Relaxed surfaces of ScTeCo (F-43m)

Miller indices refer to the conventional cell with roughly a = 5.9 Å. A slab's termination, or an adsorbate's site, needn't be the most stable one. Unless it was free, the lattice is the bulk crystal's, which may come from another functional.

A (110) slab (7 Co, 7 Sc and 7 Te atoms), relaxed in PBEsol:
21
Lattice="4.2232 0 0 0 5.9725 0 0 0 27.5696" pbc="T T F"
Te 0 3.045 7.326
Sc 0 0.073 7.531
Co 2.112 1.532 7.67
Sc 2.112 2.943 9.527
Co 0 4.519 9.565
Te 2.112 5.928 9.583
Co 2.112 1.462 11.685
Te 0 2.963 11.666
Sc 0 5.952 11.677
Sc 2.112 2.954 13.785
Co 0 4.451 13.785
Te 2.112 5.938 13.785
Co 2.112 1.462 15.884
Te 0 2.963 15.904
Sc 0 5.952 15.893
Sc 2.112 2.943 18.042
Co 0 4.519 18.005
Te 2.112 5.928 17.987
Co 2.112 1.532 19.9
Sc 0 0.073 20.038
Te 0 3.045 20.243

A (111) slab (5 Co, 5 Sc and 5 Te atoms), relaxed in PBEsol with the first 7 atoms held:
15
Lattice="4.2232 0 0 -2.1116 3.6574 0 0 0 30.417" pbc="T T F"
Co 0 0 11.76
Sc 0 2.438 12.622
Te 0 0 14.346
Co 0 2.438 15.209
Sc 2.112 1.219 16.071
Te 0 2.438 17.795
Co 2.112 1.219 18.657
Te 0 2.438 7.518
Co 2.112 1.219 8.317
Sc 0 0 9.15
Te 2.112 1.219 10.899
Sc 0 0 19.529
Te 2.112 1.219 21.26
Co 0 0 22.054
Sc 0 2.438 22.984

A (331) slab (10 Co, 10 Sc and 10 Te atoms), relaxed in PBEsol with the first 12 atoms held:
30
Lattice="4.2232 0 0 2.1116 9.2042 0 0 0 27.9168" pbc="T T F"
Te 4.223 3.875 11.561
Co 2.112 2.422 11.903
Sc 4.223 0.969 12.246
Te 2.112 7.267 12.931
Co 4.223 5.813 13.273
Sc 2.112 4.36 13.616
Te 2.112 1.453 14.301
Co 0 0 14.643
Sc 4.223 7.751 14.986
Te 4.223 4.844 15.671
Co 2.112 3.391 16.014
Sc 4.223 1.938 16.356
Te 4.223 2.85 7.437
Co 2.112 1.524 7.989
Sc 4.223 0.012 8.196
Te 2.112 6.299 8.748
Co 4.223 4.85 9.161
Sc 2.112 3.406 9.486
Te 2.112 0.467 10.228
Co 2.112 8.269 10.519
Sc 4.223 6.75 10.825
Te 2.112 8.218 17.069
Co 4.223 6.83 17.401
Sc 2.112 5.306 17.768
Te 2.112 2.368 18.373
Co 4.223 0.99 18.682
Sc 4.223 8.708 19.173
Co 2.112 4.284 19.91
Te 4.223 5.819 19.893
Sc 4.223 2.875 20.341

A (100) slab (10 Co, 10 Sc and 10 Te atoms), relaxed in PBEsol:
30
Lattice="5.9725 0 0 0 5.9725 0 0 0 29.8312" pbc="T T F"
Co 1.493 4.479 7.849
Te 3.055 0.068 8.897
Te 5.904 2.918 8.897
Sc 2.93 3.043 8.982
Sc 0.057 5.916 8.982
Co 1.493 1.493 10.462
Co 4.479 4.479 10.462
Te 5.969 0.004 11.941
Sc 0.007 2.993 11.91
Te 2.99 2.982 11.941
Sc 2.979 5.966 11.91
Co 4.479 1.493 13.422
Co 1.493 4.479 13.424
Sc 0.001 0 14.916
Te 2.987 0 14.916
Sc 2.986 2.986 14.916
Te 5.972 2.986 14.916
Co 1.493 1.493 16.408
Co 4.479 4.479 16.41
Sc 2.979 0.007 17.921
Sc 0.007 2.979 17.921
Te 2.99 2.99 17.89
Te 5.969 5.968 17.89
Co 4.479 1.493 19.37
Co 1.493 4.479 19.37
Sc 0.057 0.057 20.85
Sc 2.93 2.93 20.85
Te 5.904 3.055 20.934
Te 3.055 5.904 20.934
Co 1.493 1.493 21.982
